Relaxed point defects in MgTe2 (Pa-3)

Each is one defect in a periodic cell, named by the atoms that it adds and removes. Nearby atoms may have rearranged, and its site needn't be the most stable one. Unless it was free, the lattice is the bulk crystal's, which may come from another functional.

One Mg vacancy (Mg15Te32, charge -2), relaxed in r2SCAN:
47
Lattice="7.0847 -7.0847 -7.0847 7.0847 7.0847 -7.0847 7.0847 -7.0847 7.0847" pbc="T T T"
Te 14.941 -0.808 -11.446
Mg 14.178 -3.504 -10.646
Te 11.425 -2.741 -9.834
Te 13.383 0.783 -9.812
Te 16.895 -6.296 -7.867
Te 14.974 -2.749 -7.886
Te 9.833 0.802 -7.892
Te 7.88 4.382 -7.855
Mg 10.625 -3.618 -7.124
Mg 10.58 3.56 -7.101
Te 18.528 -7.866 -6.292
Te 13.395 -4.334 -6.255
Te 11.413 -0.837 -6.316
Te 14.953 -0.786 -4.368
Te 14.97 -7.896 -4.335
Te 9.831 -4.349 -4.346
Te 16.915 -4.344 -4.339
Te 7.914 -0.785 -4.334
Te 9.833 2.738 -4.34
Mg 10.55 -7.122 -3.554
Mg 17.729 -7.094 -3.591
Mg 7.048 -3.555 -3.631
Mg 14.209 -3.535 -3.463
Mg 3.525 0.006 -3.506
Mg 10.704 0.034 -3.541
Te 11.425 -9.824 -2.752
Te 13.34 -6.303 -2.759
Te 4.343 -2.741 -2.753
Te 6.284 0.807 -2.758
Te 11.428 -2.737 -2.746
Te 14.949 -9.81 -0.788
Te 9.843 -6.252 -0.78
Te 7.857 -2.755 -0.838
Te 2.729 0.779 -0.804
Mg 10.675 -10.649 0.005
Mg 7.086 -7.086 -0.006
Mg 14.17 -7.087 -0.004
Mg 10.628 -3.468 0.029
Mg 7.084 -0.001 -0.004
Te 13.376 -11.47 0.76
Te 11.423 -7.892 0.799
Te 13.389 -4.363 0.777
Te 6.278 -4.34 0.793
Te 4.362 -0.793 0.774
Te 9.833 -4.342 2.742
Mg 7.077 -3.586 3.551
Te 6.312 -6.28 4.353

One Mg vacancy (Mg15Te32, charge -1, atomic moments summing to 0.6 μB), relaxed in r2SCAN:
47
Lattice="7.0847 -7.0847 -7.0847 7.0847 7.0847 -7.0847 7.0847 -7.0847 7.0847" pbc="T T T"
Te 14.919 -0.796 -11.48
Mg 14.176 -3.506 -10.651
Te 11.422 -2.736 -9.84
Te 16.915 -6.294 -7.866
Te 14.977 -2.744 -7.881
Te 9.834 0.8 -7.889
Te 7.873 4.377 -7.838
Mg 10.621 -3.605 -7.122
Mg 10.574 3.552 -7.101
Te 18.528 -7.868 -6.287
Te 13.39 -4.34 -6.272
Te 11.417 -0.828 -6.312
Te 14.956 -7.894 -4.351
Te 14.948 -0.788 -4.353
Te 9.829 -4.345 -4.346
Te 16.915 -4.344 -4.337
Te 7.905 -0.786 -4.333
Te 9.838 2.722 -4.331
Mg 10.555 -7.109 -3.564
Mg 17.722 -7.088 -3.578
Mg 7.047 -3.549 -3.632
Mg 14.209 -3.539 -3.462
Mg 3.533 0.001 -3.518
Mg 10.7 0.02 -3.531
Te 11.417 -9.811 -2.761
Te 13.35 -6.302 -2.761
Te 4.342 -2.741 -2.755
Te 6.305 -6.299 -2.74
Te 11.429 -2.741 -2.745
Te 6.298 0.806 -2.742
Te 14.955 -9.798 -0.79
Te 9.838 -6.262 -0.784
Te 7.864 -2.748 -0.822
Te 2.728 0.78 -0.809
Mg 10.681 -10.641 0.007
Mg 7.085 -7.087 -0.005
Mg 14.17 -7.086 -0.005
Mg 10.634 -3.483 0.027
Mg 7.085 -0.001 -0.004
Te 13.382 -11.463 0.744
Te 11.421 -7.889 0.796
Te 13.385 -4.373 0.781
Te 6.277 -4.346 0.787
Te 4.34 -0.794 0.771
Te 9.834 -4.349 2.746
Mg 7.079 -3.582 3.557
Te 6.334 -6.292 4.388

One interstitial Mg atom (Mg17Te32, charge +2), loosely relaxed in r2SCAN:
49
Lattice="7.0847 -7.0847 -7.0847 7.0847 7.0847 -7.0847 7.0847 -7.0847 7.0847" pbc="T T T"
Mg 10.601 0.031 -10.578
Te 11.441 -2.721 -9.885
Te 16.878 -6.26 -7.902
Te 7.924 -2.751 -7.871
Te 14.896 -2.715 -7.924
Te 9.834 0.804 -7.862
Te 7.922 4.251 -7.895
Mg 14.169 -7.079 -7.072
Mg 10.752 -3.459 -7.149
Mg 17.541 -3.507 -7.124
Mg 7.104 0.001 -7.075
Te 11.435 -7.89 -6.253
Te 18.388 -7.885 -6.253
Te 13.369 -4.345 -6.294
Te 11.437 -0.78 -6.275
Mg 8.491 -5.569 -5.837
Te 7.878 -7.846 -4.356
Te 16.932 -4.343 -4.358
Te 9.815 2.769 -4.352
Te 14.972 -7.869 -4.331
Te 7.883 -0.816 -4.341
Te 9.94 -4.301 -4.054
Mg 14.193 -10.583 -3.554
Mg 14.212 -3.554 -3.575
Mg 10.583 0.055 -3.577
Mg 7.06 3.422 -3.54
Mg 10.725 -7.123 -3.442
Mg 7.041 -3.454 -3.426
Te 6.276 -6.236 -2.756
Te 11.427 -9.854 -2.732
Te 13.411 -6.264 -2.721
Te 4.302 -2.72 -2.739
Te 11.541 -2.585 -2.684
Te 6.266 0.751 -2.749
Te 2.844 0.772 -0.887
Te 9.838 -6.295 -0.793
Te 7.893 -2.713 -0.751
Mg 13.823 -0.352 -0.287
Mg 7.092 -7.062 0.001
Mg 3.599 -3.56 0.016
Mg 10.621 -3.559 0.012
Te 11.44 -7.93 0.744
Te 13.278 -11.36 0.775
Te 13.362 -4.36 0.798
Te 6.307 -4.343 0.808
Te 7.901 -7.891 2.726
Te 9.828 -4.358 2.754
Mg 10.667 -7.112 3.38
Te 6.286 -6.271 4.274

One interstitial Mg atom (Mg17Te32, charge +1, atomic moments summing to 0.6 μB), loosely relaxed in r2SCAN:
49
Lattice="7.0847 -7.0847 -7.0847 7.0847 7.0847 -7.0847 7.0847 -7.0847 7.0847" pbc="T T T"
Te 14.922 -0.922 -11.328
Mg 10.607 0.068 -10.515
Te 11.42 -2.729 -9.826
Te 16.897 -6.252 -7.874
Te 7.905 -2.724 -7.88
Te 14.916 -2.731 -7.902
Te 9.848 0.823 -7.829
Te 8.014 4.217 -7.845
Mg 14.173 -7.062 -7.073
Mg 10.668 -3.525 -7.057
Mg 17.583 -3.499 -7.125
Mg 7.102 0.008 -7.077
Te 11.432 -7.874 -6.266
Te 13.373 -4.331 -6.262
Te 11.448 -0.798 -6.277
Te 6.301 2.721 -6.269
Te 18.371 -7.843 -6.153
Mg 8.344 -5.856 -5.805
Te 14.981 -7.819 -4.327
Te 9.877 -4.289 -4.302
Te 16.914 -4.314 -4.344
Te 7.909 -0.796 -4.334
Te 9.83 2.749 -4.321
Mg 14.231 -10.502 -3.574
Mg 10.658 -7.042 -3.494
Mg 7.123 -3.49 -3.54
Mg 14.174 -3.52 -3.523
Mg 10.652 0.006 -3.536
Mg 7.039 3.408 -3.504
Te 11.433 -9.812 -2.75
Te 6.295 -6.249 -2.741
Te 13.378 -6.248 -2.724
Te 4.353 -2.74 -2.747
Te 6.266 0.755 -2.742
Te 11.66 -2.5 -2.514
Te 2.819 0.762 -0.905
Te 9.841 -6.248 -0.797
Te 7.904 -2.702 -0.808
Mg 13.562 -0.575 -0.615
Mg 7.097 -7.064 -0.006
Mg 10.64 -3.513 -0.002
Mg 3.656 -3.555 0.054
Te 13.274 -11.36 0.737
Te 11.435 -7.898 0.744
Te 6.348 -4.317 0.799
Te 7.908 -7.871 2.717
Te 9.853 -4.335 2.738
Mg 10.662 -7.121 3.406
Te 6.324 -6.136 4.182

One interstitial Te atom (Mg16Te33, charge +2), relaxed in r2SCAN:
49
Lattice="7.0847 -7.0847 -7.0847 7.0847 7.0847 -7.0847 7.0847 -7.0847 7.0847" pbc="T T T"
Te 11.514 -2.71 -9.927
Te 13.292 0.478 -9.826
Te 9.884 -6.266 -7.873
Te 15.036 -2.754 -7.913
Te 7.936 -2.713 -7.92
Te 9.901 0.781 -7.947
Te 7.957 4.296 -7.88
Mg 10.707 -3.439 -7.301
Mg 14.113 -6.914 -7.077
Mg 7.185 6.972 -7.12
Mg 10.648 3.474 -7.016
Te 13.378 -4.271 -6.293
Te 11.478 -0.791 -6.305
Te 6.355 2.719 -6.288
Te 10.293 -4.441 -4.607
Te 7.996 -7.967 -4.37
Te 14.937 -7.915 -4.406
Te 16.938 -4.354 -4.395
Te 8.016 -0.62 -4.391
Mg 6.373 -2.792 -4.329
Te 9.902 2.694 -4.323
Mg 17.582 -7.108 -3.668
Mg 7.176 3.492 -3.556
Mg 10.771 -7.185 -3.537
Mg 14.243 -3.552 -3.537
Mg 10.777 0.001 -3.52
Te 6.302 0.813 -2.757
Te 11.479 -9.864 -2.748
Te 13.437 -6.282 -2.749
Te 8.033 -4.368 -2.738
Te 11.509 -2.762 -2.737
Te 4.205 -2.725 -2.675
Te 9.885 -6.284 -0.832
Te 9.839 0.756 -0.821
Te 7.954 -2.586 -0.394
Mg 10.642 -10.629 -0.053
Mg 14.2 -7.057 -0.048
Mg 7.184 -7.166 0.058
Mg 10.749 -3.6 0.06
Te 13.387 -11.533 0.588
Te 11.494 -7.914 0.794
Te 6.308 -4.424 0.85
Te 4.376 -0.848 0.759
Te 11.488 -0.81 0.757
Te 7.95 -7.906 2.748
Te 9.873 -4.353 2.751
Mg 10.646 -7.065 3.507
Mg 7.128 -3.583 3.565
Te 6.375 -6.327 4.362

One interstitial Te atom (Mg16Te33, charge -2), loosely relaxed in r2SCAN:
49
Lattice="7.0847 -7.0847 -7.0847 7.0847 7.0847 -7.0847 7.0847 -7.0847 7.0847" pbc="T T T"
Te 14.987 -0.981 -11.238
Mg 10.452 -0.04 -10.397
Te 11.622 -2.742 -9.994
Te 13.361 0.708 -9.726
Te 8.292 -2.245 -8.242
Te 14.921 -2.741 -7.899
Te 7.983 4.198 -7.844
Te 9.976 1.012 -7.745
Mg 17.511 -3.575 -7.152
Mg 10.679 -3.344 -7.215
Mg 14.165 -7.014 -7.135
Mg 7.17 -0.029 -7.115
Te 7.893 -5.272 -6.793
Te 11.505 -7.845 -6.264
Te 11.529 -0.729 -6.259
Te 6.302 2.655 -6.267
Te 13.338 -4.289 -6.248
Te 18.289 -7.93 -6.095
Te 9.667 -4.35 -4.563
Te 14.916 -7.771 -4.468
Te 8.008 -0.871 -4.383
Te 14.986 -0.826 -4.321
Te 9.911 2.702 -4.293
Te 16.72 -4.356 -4.182
Mg 10.554 -7.004 -3.554
Mg 14.036 -3.512 -3.482
Mg 10.71 -0.107 -3.516
Mg 7.172 3.37 -3.526
Mg 14.279 -10.538 -3.419
Mg 7.056 -3.526 -3.425
Te 13.298 -6.267 -2.791
Te 6.301 0.683 -2.802
Te 11.462 -9.818 -2.695
Te 11.436 -2.752 -2.659
Te 4.217 -2.729 -2.633
Te 3.302 0.877 -1.109
Te 9.839 -6.243 -0.795
Te 7.912 -2.739 -0.777
Te 9.839 0.763 -0.822
Mg 7.156 -7.053 0.036
Mg 10.652 -3.565 -0.025
Mg 3.705 -3.47 0.146
Mg 13.832 -0.6 0.148
Te 11.487 -8.046 0.65
Te 6.401 -4.322 0.913
Te 12.724 -11.229 1.345
Te 9.901 -4.39 2.761
Mg 10.727 -7.216 3.3
Te 6.325 -6.287 4.35

One interstitial Te atom (Mg16Te33, charge -4), loosely relaxed in r2SCAN:
49
Lattice="7.0847 -7.0847 -7.0847 7.0847 7.0847 -7.0847 7.0847 -7.0847 7.0847" pbc="T T T"
Te 15.038 -1.053 -11.182
Mg 10.596 0.122 -10.488
Te 11.55 -2.604 -10.136
Te 13.435 0.723 -9.731
Te 14.9 -2.783 -7.9
Te 9.987 0.981 -7.782
Te 8.028 4.162 -7.84
Mg 10.627 -3.295 -7.268
Mg 17.513 -3.641 -7.099
Mg 7.196 -0.046 -7.06
Mg 13.972 -7.065 -7.003
Te 8.067 -5.473 -6.718
Te 11.538 -0.743 -6.284
Te 6.295 2.646 -6.257
Te 13.294 -4.274 -6.187
Te 18.291 -7.888 -6.141
Te 11.573 -8.114 -5.976
Te 9.735 -4.428 -4.508
Te 15.041 -7.722 -4.384
Te 8.016 -0.837 -4.376
Te 14.947 -0.841 -4.308
Te 16.75 -4.299 -4.211
Te 9.87 2.682 -4.244
Mg 14.309 -10.47 -3.481
Mg 10.657 -7.152 -3.541
Mg 14.064 -3.55 -3.457
Mg 7.107 -3.465 -3.479
Mg 10.641 -0.087 -3.523
Mg 7.072 3.331 -3.483
Te 13.361 -6.28 -2.723
Te 11.463 -2.72 -2.672
Te 11.52 -9.967 -2.578
Te 4.21 -2.636 -2.633
Te 6.078 0.706 -2.646
Te 3.361 1.255 -1.335
Te 15.264 -9.407 -1.102
Te 9.88 -6.269 -0.826
Te 7.854 -2.73 -0.799
Te 9.71 0.762 -0.839
Mg 10.628 -3.51 -0.098
Mg 13.748 -0.621 -0.121
Mg 7.194 -7.096 0.009
Mg 3.753 -3.493 0.196
Te 11.477 -8.048 0.709
Te 6.447 -4.413 0.914
Te 12.821 -11.3 1.314
Te 9.853 -4.22 2.541
Mg 10.578 -7.069 3.275
Te 6.283 -6.24 4.327

One interstitial Te atom (Mg16Te33, charge +1, atomic moments summing to 0.6 μB), relaxed in r2SCAN:
49
Lattice="7.0847 -7.0847 -7.0847 7.0847 7.0847 -7.0847 7.0847 -7.0847 7.0847" pbc="T T T"
Te 11.494 -2.674 -9.965
Te 13.222 0.471 -9.792
Te 15.091 -2.75 -7.941
Te 7.936 -2.722 -7.918
Te 9.875 0.778 -7.935
Te 7.956 4.296 -7.882
Mg 10.726 -3.436 -7.336
Mg 14.102 -6.897 -7.065
Mg 14.244 -0.082 -7.088
Mg 7.181 6.967 -7.102
Mg 10.623 3.462 -7.001
Te 13.375 -4.236 -6.326
Te 11.459 -0.795 -6.301
Te 6.345 2.729 -6.289
Te 10.4 -4.478 -4.676
Te 14.943 -7.913 -4.394
Te 16.948 -4.364 -4.402
Te 7.993 -0.6 -4.409
Te 7.954 -7.903 -4.349
Mg 6.433 -2.863 -4.253
Te 9.878 2.693 -4.303
Mg 17.611 -7.12 -3.655
Mg 14.262 -3.559 -3.559
Mg 7.163 3.548 -3.556
Mg 10.739 -7.173 -3.541
Mg 10.76 -0.023 -3.524
Te 11.486 -9.856 -2.765
Te 11.563 -2.779 -2.79
Te 6.296 0.831 -2.759
Te 13.437 -6.291 -2.738
Te 8.246 -4.174 -2.657
Te 4.206 -2.733 -2.672
Te 9.876 -6.256 -0.85
Te 9.832 0.743 -0.827
Te 2.795 0.798 -0.803
Te 7.876 -2.621 -0.321
Mg 10.664 -10.627 -0.064
Mg 14.179 -7.057 -0.045
Mg 10.729 -3.603 0.061
Te 13.393 -11.533 0.606
Te 11.47 -0.83 0.748
Te 11.491 -7.919 0.789
Te 4.368 -0.863 0.754
Te 6.241 -4.459 0.907
Te 7.94 -7.908 2.72
Te 9.867 -4.402 2.756
Mg 10.648 -7.088 3.494
Mg 7.139 -3.609 3.566
Te 6.371 -6.353 4.372

One interstitial Te atom (Mg16Te33, charge -1, atomic moments summing to 0.6 μB), loosely relaxed in r2SCAN:
49
Lattice="7.0847 -7.0847 -7.0847 7.0847 7.0847 -7.0847 7.0847 -7.0847 7.0847" pbc="T T T"
Te 14.961 -0.908 -11.325
Mg 10.599 0.081 -10.532
Te 11.58 -2.688 -9.986
Te 13.402 0.731 -9.711
Te 8.212 -2.464 -8.151
Te 14.934 -2.738 -7.904
Te 9.92 0.88 -7.814
Te 7.961 4.201 -7.836
Mg 17.54 -3.559 -7.205
Mg 10.787 -3.378 -7.199
Mg 14.17 -7.063 -7.1
Mg 7.153 -0.071 -7.07
Te 7.892 -5.17 -6.692
Te 11.481 -7.843 -6.264
Te 11.522 -0.747 -6.261
Te 6.295 2.654 -6.254
Te 18.322 -7.932 -6.161
Te 13.406 -4.325 -6.243
Te 9.759 -4.274 -4.467
Te 14.977 -7.806 -4.387
Te 7.996 -0.859 -4.353
Te 14.984 -0.827 -4.312
Te 9.881 2.697 -4.309
Te 16.722 -4.313 -4.185
Mg 10.563 -6.994 -3.565
Mg 14.254 -10.564 -3.501
Mg 14.048 -3.532 -3.464
Mg 10.694 -0.082 -3.522
Mg 7.136 3.42 -3.539
Mg 7.058 -3.5 -3.398
Te 11.455 -9.814 -2.753
Te 6.292 0.699 -2.785
Te 13.329 -6.306 -2.743
Te 4.21 -2.72 -2.606
Te 11.455 -2.74 -2.647
Te 3.313 0.914 -1.096
Te 9.848 -6.263 -0.797
Te 7.908 -2.744 -0.755
Te 9.815 0.771 -0.823
Mg 10.648 -3.594 -0.006
Mg 13.818 -0.509 -0.038
Mg 7.165 -7.071 0.05
Mg 3.628 -3.518 0.118
Te 11.47 -8.039 0.666
Te 6.351 -4.338 0.872
Te 12.659 -11.286 1.421
Te 9.899 -4.378 2.761
Mg 10.729 -7.205 3.319
Te 6.307 -6.28 4.334

One interstitial Te atom (Mg16Te33, charge -3, atomic moments summing to 0.6 μB), loosely relaxed in r2SCAN:
49
Lattice="7.0847 -7.0847 -7.0847 7.0847 7.0847 -7.0847 7.0847 -7.0847 7.0847" pbc="T T T"
Te 15.046 -1.035 -11.095
Mg 10.545 0.087 -10.484
Te 11.568 -2.649 -10.089
Te 13.399 0.717 -9.677
Te 8.186 -2.323 -8.179
Te 14.917 -2.776 -7.863
Te 9.985 0.994 -7.792
Te 7.99 4.216 -7.839
Mg 10.642 -3.315 -7.249
Mg 14.094 -7.054 -7.07
Mg 17.555 -3.588 -7.125
Mg 7.192 -0.027 -7.11
Te 7.986 -5.451 -6.855
Mg 6.779 6.352 -6.582
Te 11.517 -0.741 -6.28
Te 6.304 2.656 -6.275
Te 13.33 -4.289 -6.192
Te 11.536 -7.976 -6.13
Te 18.229 -7.952 -6.122
Te 9.669 -4.426 -4.607
Te 14.992 -7.736 -4.405
Te 8.015 -0.848 -4.411
Te 14.95 -0.803 -4.283
Te 9.873 2.722 -4.279
Te 16.731 -4.294 -4.211
Mg 10.657 -7.048 -3.586
Mg 14.294 -10.496 -3.464
Mg 7.066 -3.494 -3.524
Mg 14.032 -3.493 -3.461
Mg 10.679 -0.085 -3.523
Mg 7.105 3.324 -3.47
Te 13.34 -6.252 -2.756
Te 4.241 -2.672 -2.678
Te 11.423 -2.738 -2.688
Te 6.209 0.665 -2.749
Te 11.487 -9.875 -2.648
Te 3.433 1.121 -1.255
Te 9.854 -6.277 -0.823
Te 7.87 -2.753 -0.833
Te 9.776 0.772 -0.838
Mg 10.623 -3.551 -0.092
Mg 7.162 -7.083 0.065
Mg 3.723 -3.469 0.137
Te 11.474 -7.993 0.685
Te 6.421 -4.353 0.909
Te 12.759 -11.441 1.311
Te 9.871 -4.289 2.619
Mg 10.623 -7.116 3.288
Te 6.274 -6.176 4.272

Mg in place of one Te atom (Mg17Te31, charge +2), relaxed in r2SCAN:
48
Lattice="7.0847 -7.0847 -7.0847 7.0847 7.0847 -7.0847 7.0847 -7.0847 7.0847" pbc="T T T"
Te 11.559 -2.649 -10.029
Te 14.964 -2.679 -7.921
Te 9.887 0.856 -7.899
Te 8.02 -2.698 -7.846
Te 9.903 -6.063 -7.581
Mg 10.939 -3.299 -7.394
Mg 7.14 0.066 -7.083
Mg 14.237 -7.079 -7.034
Mg 17.578 -3.539 -7.001
Mg 10.574 3.572 -7.011
Te 13.421 -4.326 -6.332
Te 11.459 -0.737 -6.285
Te 11.478 -7.874 -6.168
Te 6.594 -4.277 -6.056
Mg 9.189 -4.989 -4.981
Te 15.024 -7.902 -4.292
Te 8.1 -7.599 -4.28
Te 16.856 -4.296 -4.301
Te 7.833 -0.763 -4.324
Te 14.961 -0.83 -4.291
Te 9.862 2.686 -4.291
Mg 17.743 -7.008 -3.599
Mg 13.953 -3.509 -3.562
Mg 10.603 -0.207 -3.513
Mg 7.161 3.42 -3.53
Te 10.884 -3.283 -3.288
Mg 6.774 -3.241 -3.292
Mg 10.878 -7.422 -3.246
Te 13.429 -6.281 -2.73
Te 6.316 -6.155 -2.708
Te 4.14 -2.606 -2.659
Te 6.248 0.795 -2.69
Te 13.344 0.768 -2.738
Te 11.522 -10.049 -2.602
Te 9.85 -6.332 -0.765
Te 14.917 -2.733 -0.836
Te 9.863 0.793 -0.818
Te 7.889 -2.719 -0.734
Mg 10.662 -3.564 -0.217
Mg 14.13 -0.037 -0.042
Mg 7.099 -7.032 0.071
Te 11.434 -0.841 0.747
Te 11.482 -7.933 0.784
Te 13.346 -4.311 0.785
Te 6.279 -4.297 0.851
Te 9.889 -4.312 2.69
Mg 10.646 -7.01 3.408
Mg 7.179 -3.596 3.57

Mg in place of one Te atom (Mg17Te31, charge -2), loosely relaxed in r2SCAN:
48
Lattice="7.0847 -7.0847 -7.0847 7.0847 7.0847 -7.0847 7.0847 -7.0847 7.0847" pbc="T T T"
Te 14.916 -0.93 -11.429
Te 11.397 -2.74 -9.844
Te 14.991 -2.813 -7.888
Te 9.869 0.729 -7.881
Te 7.947 4.259 -7.804
Te 9.785 -6.168 -7.692
Mg 14.054 -6.92 -7.114
Mg 10.487 -3.272 -7.09
Mg 7.092 7.008 -7.077
Mg 10.596 3.443 -6.939
Te 11.761 -0.694 -6.45
Te 6.35 -4.431 -6.314
Te 6.362 2.564 -6.273
Te 11.403 -7.876 -6.229
Te 18.531 -7.911 -6.242
Te 13.296 -4.261 -6.216
Te 8.768 -1.773 -4.836
Te 14.937 -7.896 -4.394
Te 16.859 -4.37 -4.289
Te 9.778 2.536 -4.303
Mg 6.169 -1.839 -4.224
Mg 17.694 -7.106 -3.56
Mg 10.646 -7.443 -3.461
Mg 14.169 -3.536 -3.476
Mg 10.81 -0.213 -3.511
Mg 6.999 3.341 -3.484
Mg 3.543 0.062 -3.444
Te 6.253 -6.201 -2.971
Mg 8.939 -3.837 -2.939
Te 11.427 -10.061 -2.728
Te 13.344 -6.361 -2.738
Te 11.58 -2.818 -2.677
Te 6.236 0.668 -2.723
Te 4.177 -2.793 -2.568
Te 9.691 -5.96 -1.326
Te 14.833 -9.979 -1.085
Te 9.845 0.716 -0.801
Te 7.901 -2.525 -0.65
Mg 7.265 -7.016 -0.335
Mg 14.191 -7.33 -0.044
Mg 10.789 -3.556 -0.038
Mg 10.716 -10.668 0.104
Te 6.332 -4.377 0.679
Te 11.567 -8.024 0.944
Te 7.952 -7.888 2.677
Te 9.875 -4.374 2.682
Mg 7.092 -3.651 3.346
Te 6.373 -6.322 4.308

Mg in place of one Te atom (Mg17Te31, charge -4), relaxed in r2SCAN:
48
Lattice="7.0847 -7.0847 -7.0847 7.0847 7.0847 -7.0847 7.0847 -7.0847 7.0847" pbc="T T T"
Te 14.908 -0.806 -11.525
Mg 14.19 -3.589 -10.445
Te 11.382 -2.657 -9.964
Te 13.221 0.756 -9.964
Te 15.049 -2.664 -7.912
Te 16.804 -6.22 -7.833
Te 9.79 0.699 -7.803
Te 7.984 4.266 -7.766
Mg 10.617 -3.426 -7.351
Mg 13.841 -6.766 -7.067
Mg 10.635 3.381 -7.034
Mg 7.114 -0.32 -6.783
Te 11.693 -0.779 -6.435
Te 18.418 -7.767 -6.189
Te 6.341 2.631 -6.237
Te 12.443 -4.532 -5.612
Te 8.542 -1.725 -4.526
Te 14.861 -7.811 -4.4
Te 16.809 -4.318 -4.34
Te 9.835 2.632 -4.318
Mg 10.244 -3.922 -3.902
Mg 3.736 0.014 -3.6
Mg 10.793 -7.334 -3.54
Mg 17.536 -7.033 -3.542
Mg 10.724 -0.081 -3.535
Mg 6.824 -3.56 -3.42
Mg 14.099 -3.518 -3.445
Te 11.515 -9.961 -2.775
Te 4.22 -2.776 -2.662
Te 6.26 0.89 -2.666
Te 13.445 -6.409 -2.465
Te 11.788 -2.377 -2.377
Te 9.64 -5.634 -1.712
Te 14.933 -9.954 -0.954
Te 7.736 -2.474 -0.751
Te 2.652 0.73 -0.813
Mg 7.383 -7.077 -0.324
Mg 10.644 -3.45 -0.077
Mg 14.106 -0.067 -0.062
Mg 10.571 -10.445 0.018
Te 13.361 -11.527 0.718
Te 6.364 -4.406 0.692
Te 4.209 -0.949 0.763
Te 11.526 -7.928 0.883
Te 7.959 -7.836 2.639
Te 9.86 -4.356 2.633
Mg 7.141 -3.551 3.375
Te 6.412 -6.197 4.259

Mg in place of one Te atom (Mg17Te31, charge +1, atomic moments summing to 0.6 μB), relaxed in r2SCAN:
48
Lattice="7.0847 -7.0847 -7.0847 7.0847 7.0847 -7.0847 7.0847 -7.0847 7.0847" pbc="T T T"
Mg 10.707 0.135 -10.629
Te 11.56 -2.634 -10.003
Te 14.971 -2.645 -7.925
Te 9.827 0.869 -7.855
Te 8.002 -2.713 -7.835
Te 9.919 -6.057 -7.551
Mg 10.9 -3.306 -7.356
Mg 14.27 -7.045 -7.064
Mg 7.112 0.052 -7.068
Mg 7.095 6.978 -7.08
Mg 17.586 -3.531 -6.983
Mg 10.58 3.576 -7.001
Te 13.424 -4.306 -6.353
Te 11.58 -7.882 -6.255
Te 11.455 -0.727 -6.299
Te 6.589 -4.311 -6.028
Mg 9.069 -5.127 -4.867
Te 8.219 -7.828 -4.406
Te 15.058 -7.873 -4.286
Te 16.846 -4.268 -4.296
Te 7.817 -0.78 -4.306
Te 14.94 -0.813 -4.343
Te 9.902 2.639 -4.284
Mg 13.935 -3.519 -3.591
Mg 7.213 3.543 -3.573
Mg 14.28 -10.667 -3.493
Mg 10.618 -0.223 -3.519
Mg 10.879 -7.514 -3.354
Te 10.851 -3.309 -3.302
Mg 6.716 -3.246 -3.234
Te 13.397 -6.3 -2.743
Te 6.228 -6.01 -2.659
Te 13.366 0.747 -2.712
Te 6.268 0.862 -2.717
Te 11.542 -10.083 -2.582
Te 4.087 -2.546 -2.641
Te 14.913 -2.776 -0.894
Te 9.861 -6.351 -0.822
Te 9.891 0.792 -0.813
Te 7.904 -2.7 -0.713
Mg 10.662 -3.577 -0.232
Mg 7.066 -6.967 -0.017
Te 11.467 -7.918 0.794
Te 13.344 -4.303 0.779
Te 11.442 -0.851 0.763
Te 6.289 -4.256 0.895
Te 9.891 -4.294 2.698
Mg 10.621 -6.973 3.437

Mg in place of one Te atom (Mg17Te31, charge -1, atomic moments summing to 0.6 μB), loosely relaxed in r2SCAN:
48
Lattice="7.0847 -7.0847 -7.0847 7.0847 7.0847 -7.0847 7.0847 -7.0847 7.0847" pbc="T T T"
Te 14.993 -0.88 -11.43
Mg 10.636 0.023 -10.631
Te 11.419 -2.715 -9.839
Te 14.98 -2.814 -7.898
Te 9.899 0.759 -7.9
Te 7.92 4.269 -7.821
Te 9.773 -6.146 -7.676
Mg 14.067 -6.937 -7.121
Mg 17.736 -3.627 -7.061
Mg 10.485 -3.281 -7.092
Mg 7.09 7.038 -7.08
Mg 10.584 3.477 -6.949
Te 11.739 -0.708 -6.452
Te 6.37 2.579 -6.267
Te 11.409 -7.871 -6.245
Te 18.546 -7.875 -6.227
Te 13.297 -4.269 -6.229
Te 8.749 -1.822 -4.841
Te 14.952 -7.899 -4.403
Te 16.865 -4.367 -4.316
Te 9.769 2.529 -4.316
Mg 6.181 -1.752 -4.192
Mg 10.682 -7.454 -3.455
Mg 14.149 -3.552 -3.491
Mg 10.791 -0.268 -3.519
Mg 7.018 3.356 -3.492
Mg 3.501 0.101 -3.403
Te 6.474 -6.08 -2.914
Mg 8.817 -3.956 -2.942
Te 11.425 -10.078 -2.751
Te 13.355 -6.35 -2.773
Te 11.497 -2.938 -2.688
Te 6.215 0.685 -2.731
Te 4.168 -2.76 -2.615
Te 14.835 -9.957 -1.109
Te 9.801 -6.115 -1.076
Te 9.838 0.692 -0.821
Te 7.918 -2.585 -0.649
Mg 7.27 -7.057 -0.215
Mg 14.223 -7.295 -0.096
Mg 10.78 -3.51 0.004
Te 13.376 -11.459 0.714
Te 6.309 -4.388 0.691
Te 11.519 -8.017 0.837
Te 7.945 -7.908 2.702
Te 9.883 -4.339 2.693
Mg 7.078 -3.655 3.344
Te 6.344 -6.344 4.309
